Relaxed crystal structures

PdTa2S5 (C2/m), relaxed in r2SCAN+rVV10:
{"group": "C2/m", "cell": {"a": 12.317, "b": 3.288, "c": 15.429, "beta": 105.86}, "sites": [["Pd", "2a", 0, 0, 0], ["Pd", "2c", 0, 0, 0.5], ["Ta", "4i", 0.5729, 0, 0.1827], ["Ta", "4i", 0.1483, 0, 0.3758], ["S", "4i", 0.3516, 0, 0.4956], ["S", "4i", 0.7484, 0, 0.3063], ["S", "4i", 0.1715, 0, 0.1124], ["S", "4i", 0.923, 0, 0.1223], ["S", "4i", 0.4967, 0, 0.3136]]}

Ta4PdS2 (I4/mmm), relaxed in r2SCAN+rVV10:
{"group": "I4/mmm", "cell": {"a": 3.326, "c": 20.673}, "sites": [["Pd", "2a", 0, 0, 0], ["Ta", "4e", 0, 0, 0.4285], ["Ta", "4e", 0, 0, 0.1547], ["S", "4e", 0, 0, 0.3003]]}

Ta8PdSe (P4/nmm), relaxed in r2SCAN+rVV10:
{"group": "P4/nmm", "origin": 2, "cell": {"a": 3.314, "c": 32.498}, "sites": [["Pd", "2c", 0.25, 0.25, 0.0241], ["Ta", "2c", 0.25, 0.25, 0.9338], ["Ta", "2c", 0.25, 0.25, 0.1177], ["Ta", "2c", 0.25, 0.25, 0.8329], ["Ta", "2c", 0.25, 0.25, 0.2173], ["Ta", "2c", 0.25, 0.25, 0.7324], ["Ta", "2c", 0.25, 0.25, 0.3187], ["Ta", "2c", 0.25, 0.25, 0.6324], ["Ta", "2c", 0.25, 0.25, 0.418], ["Se", "2c", 0.25, 0.25, 0.5437]]}

Ta16PdSe2 (I4/mmm), no spin, relaxed in r2SCAN+rVV10:
{"group": "I4/mmm", "cell": {"a": 3.318, "c": 62.217}, "sites": [["Pd", "2a", 0, 0, 0], ["Ta", "4e", 0, 0, 0.4747], ["Ta", "4e", 0, 0, 0.0503], ["Ta", "4e", 0, 0, 0.4239], ["Ta", "4e", 0, 0, 0.1027], ["Ta", "4e", 0, 0, 0.3713], ["Ta", "4e", 0, 0, 0.1554], ["Ta", "4e", 0, 0, 0.319], ["Ta", "4e", 0, 0, 0.2073], ["Se", "4e", 0, 0, 0.2728]]}

Ta12Os4PdSe2 (I4/mmm), relaxed in r2SCAN+rVV10:
{"group": "I4/mmm", "cell": {"a": 3.223, "c": 63.141}, "sites": [["Pd", "2a", 0, 0, 0], ["Ta", "4e", 0, 0, 0.4745], ["Ta", "4e", 0, 0, 0.0517], ["Os", "4e", 0, 0, 0.423], ["Ta", "4e", 0, 0, 0.1018], ["Ta", "4e", 0, 0, 0.3718], ["Os", "4e", 0, 0, 0.1532], ["Ta", "4e", 0, 0, 0.3222], ["Ta", "4e", 0, 0, 0.2043], ["Se", "4e", 0, 0, 0.2741]]}

Ta14Os2PdSe2 (I4/mmm), no spin, relaxed in r2SCAN+rVV10:
{"group": "I4/mmm", "cell": {"a": 3.272, "c": 62.337}, "sites": [["Pd", "2a", 0, 0, 0], ["Ta", "4e", 0, 0, 0.4749], ["Ta", "4e", 0, 0, 0.0513], ["Os", "4e", 0, 0, 0.4239], ["Ta", "4e", 0, 0, 0.1012], ["Ta", "4e", 0, 0, 0.3723], ["Ta", "4e", 0, 0, 0.1542], ["Ta", "4e", 0, 0, 0.3198], ["Ta", "4e", 0, 0, 0.2068], ["Se", "4e", 0, 0, 0.2729]]}

Ta12Re4PdSe2 (I4/mmm), relaxed in r2SCAN:
{"group": "I4/mmm", "cell": {"a": 3.252, "c": 62.976}, "sites": [["Pd", "2a", 0, 0, 0], ["Ta", "4e", 0, 0, 0.4744], ["Ta", "4e", 0, 0, 0.0525], ["Re", "4e", 0, 0, 0.423], ["Ta", "4e", 0, 0, 0.1024], ["Re", "4e", 0, 0, 0.3728], ["Ta", "4e", 0, 0, 0.1521], ["Ta", "4e", 0, 0, 0.3214], ["Ta", "4e", 0, 0, 0.2047], ["Se", "4e", 0, 0, 0.2746]]}

Ta10W6PdSe2 (I4/mmm), relaxed in r2SCAN:
{"group": "I4/mmm", "cell": {"a": 3.272, "c": 62.335}, "sites": [["Pd", "2a", 0, 0, 0], ["Ta", "4e", 0, 0, 0.4739], ["W", "4e", 0, 0, 0.0499], ["Ta", "4e", 0, 0, 0.4241], ["W", "4e", 0, 0, 0.1016], ["Ta", "4e", 0, 0, 0.3729], ["W", "4e", 0, 0, 0.1532], ["Ta", "4e", 0, 0, 0.3222], ["Ta", "4e", 0, 0, 0.2047], ["Se", "4e", 0, 0, 0.2746]]}

Ta14Re2PdSe2 (I4/mmm), no spin, relaxed in r2SCAN+rVV10:
{"group": "I4/mmm", "cell": {"a": 3.275, "c": 62.395}, "sites": [["Pd", "2a", 0, 0, 0], ["Ta", "4e", 0, 0, 0.4743], ["Ta", "4e", 0, 0, 0.0509], ["Ta", "4e", 0, 0, 0.4225], ["Re", "4e", 0, 0, 0.1025], ["Ta", "4e", 0, 0, 0.3728], ["Ta", "4e", 0, 0, 0.1545], ["Ta", "4e", 0, 0, 0.32], ["Ta", "4e", 0, 0, 0.2065], ["Se", "4e", 0, 0, 0.2732]]}

Ta12Re4PdSe2 (I4/mmm), no spin, relaxed in r2SCAN+rVV10:
{"group": "I4/mmm", "cell": {"a": 3.218, "c": 63.688}, "sites": [["Pd", "2a", 0, 0, 0], ["Ta", "4e", 0, 0, 0.4745], ["Ta", "4e", 0, 0, 0.0522], ["Re", "4e", 0, 0, 0.4232], ["Ta", "4e", 0, 0, 0.1015], ["Ta", "4e", 0, 0, 0.3715], ["Re", "4e", 0, 0, 0.1532], ["Ta", "4e", 0, 0, 0.3226], ["Ta", "4e", 0, 0, 0.2049], ["Se", "4e", 0, 0, 0.2733]]}

Ta13Re3PdSe2 (I4mm), no spin, relaxed in r2SCAN+rVV10:
{"group": "I4mm", "cell": {"a": 3.253, "c": 62.485}, "sites": [["Pd", "2a", 0, 0, 0], ["Ta", "2a", 0, 0, 0.5255], ["Ta", "2a", 0, 0, 0.0522], ["Re", "2a", 0, 0, 0.577], ["Ta", "2a", 0, 0, 0.102], ["Ta", "2a", 0, 0, 0.6293], ["Re", "2a", 0, 0, 0.154], ["Ta", "2a", 0, 0, 0.6791], ["Ta", "2a", 0, 0, 0.2055], ["Ta", "2a", 0, 0, 0.7318], ["Se", "2a", 0, 0, 0.2525], ["Ta", "2a", 0, 0, 0.4744], ["Ta", "2a", 0, 0, 0.9477], ["Re", "2a", 0, 0, 0.4232], ["Ta", "2a", 0, 0, 0.8978], ["Ta", "2a", 0, 0, 0.3707], ["Ta", "2a", 0, 0, 0.845], ["Ta", "2a", 0, 0, 0.3182], ["Se", "2a", 0, 0, 0.7977]]}

Ta14Re2PdSe2 (I4/mmm), relaxed in r2SCAN:
{"group": "I4/mmm", "cell": {"a": 3.284, "c": 63.122}, "sites": [["Pd", "2a", 0, 0, 0], ["Ta", "4e", 0, 0, 0.4744], ["Ta", "4e", 0, 0, 0.0505], ["Ta", "4e", 0, 0, 0.423], ["Re", "4e", 0, 0, 0.1017], ["Ta", "4e", 0, 0, 0.3738], ["Ta", "4e", 0, 0, 0.1532], ["Ta", "4e", 0, 0, 0.3215], ["Ta", "4e", 0, 0, 0.2047], ["Se", "4e", 0, 0, 0.275]]}

Ta14Re2PdSe2 (I4/mmm), relaxed in r2SCAN+rVV10:
{"group": "I4/mmm", "cell": {"a": 3.275, "c": 62.4}, "sites": [["Pd", "2a", 0, 0, 0], ["Ta", "4e", 0, 0, 0.4743], ["Ta", "4e", 0, 0, 0.0509], ["Ta", "4e", 0, 0, 0.4225], ["Re", "4e", 0, 0, 0.1025], ["Ta", "4e", 0, 0, 0.3728], ["Ta", "4e", 0, 0, 0.1545], ["Ta", "4e", 0, 0, 0.32], ["Ta", "4e", 0, 0, 0.2065], ["Se", "4e", 0, 0, 0.2731]]}
